Relaxed structures: bilayer PtTe

The layers stand free in vacuum.

One layer alone (2 Pt and 2 Te atoms), relaxed in r2SCAN+rVV10:
4
Lattice="3.9431 0 0 -1.9715 3.4148 0 0 0 25.92" pbc="T T F"
Te 1.972 1.138 14.336
Pt 0 2.277 15.593
Pt 0 0 17.082
Te 1.972 1.138 18.339
